Relaxed surfaces of SnVO4 (I41md)

Miller indices refer to the conventional cell with roughly a = 6.5 Å, c = 6.1 Å. A slab's termination, or an adsorbate's site, needn't be the most stable one. Unless it was free, the lattice is the bulk crystal's, which may come from another functional.

A (100) slab (64 O, 16 Sn and 16 V atoms), relaxed in r2SCAN:
96
Lattice="8.989 0 0 0.4501 8.9809 0 0 0 26.9702" pbc="T T F"
O 7.814 1.207 7.175
O 3.544 5.698 7.175
O 5.898 3.235 7.345
O 1.628 7.726 7.345
V 6.881 2.139 8.221
V 2.611 6.629 8.221
O 1.423 1.43 8.337
O 3.181 3.129 8.329
O 6.143 5.921 8.338
O 7.9 7.62 8.329
O 8.383 3.571 8.397
O 4.113 8.062 8.397
Sn 8.975 0 8.484
O 5.466 0.831 8.454
Sn 4.706 4.491 8.484
O 1.197 5.321 8.454
Sn 3.42 1.101 8.677
Sn 8.14 5.591 8.677
V 1.276 3.374 8.792
V 5.996 7.864 8.792
O 7.86 1.2 9.707
O 3.59 5.69 9.707
O 5.76 3.392 9.888
O 1.491 7.883 9.888
O 1.291 3.335 10.55
O 6.011 7.825 10.55
O 3.367 1.196 10.634
O 8.086 5.687 10.634
V 5.777 3.416 11.678
V 1.508 7.906 11.678
O 0.964 0.886 11.831
Sn 7.904 1.166 11.756
O 5.885 1.468 11.787
O 7.691 3.2 11.788
O 3.775 3.585 11.824
O 5.684 5.377 11.831
Sn 3.634 5.656 11.756
O 1.616 5.958 11.787
O 3.422 7.691 11.788
O 8.494 8.075 11.824
Sn 4.462 0.06 11.973
V 2.35 2.307 11.951
Sn 9.182 4.55 11.973
V 7.07 6.797 11.951
O 3.334 1.226 13.177
O 1.316 3.341 13.175
O 8.053 5.717 13.177
O 6.035 7.832 13.175
O 7.828 1.226 13.793
O 5.81 3.341 13.795
O 3.559 5.717 13.793
O 1.541 7.832 13.795
Sn 8.957 0.06 14.997
V 6.845 2.307 15.019
Sn 4.687 4.55 14.997
V 2.575 6.797 15.019
O 5.459 0.886 15.139
O 8.269 3.585 15.146
O 1.189 5.377 15.139
O 4 8.075 15.146
Sn 3.409 1.166 15.214
O 1.391 1.468 15.183
O 3.197 3.2 15.182
Sn 8.129 5.656 15.214
O 6.11 5.958 15.183
O 7.916 7.691 15.182
V 1.283 3.416 15.292
V 6.002 7.906 15.292
O 7.861 1.196 16.336
O 3.592 5.687 16.336
O 5.786 3.335 16.42
O 1.516 7.825 16.42
O 1.266 3.392 17.082
O 5.985 7.883 17.082
O 3.365 1.2 17.264
O 8.085 5.69 17.264
V 5.771 3.374 18.179
V 1.501 7.864 18.179
Sn 7.915 1.101 18.293
Sn 3.645 5.591 18.293
Sn 4.481 0 18.486
O 0.972 0.831 18.516
Sn 9.2 4.491 18.486
O 5.691 5.321 18.517
O 5.918 1.43 18.633
O 7.675 3.129 18.641
O 3.888 3.571 18.574
O 1.648 5.921 18.633
O 3.406 7.62 18.641
O 8.608 8.062 18.574
V 2.386 2.139 18.749
V 7.106 6.629 18.749
O 1.403 3.235 19.626
O 6.123 7.726 19.626
O 3.319 1.207 19.795
O 8.039 5.698 19.795
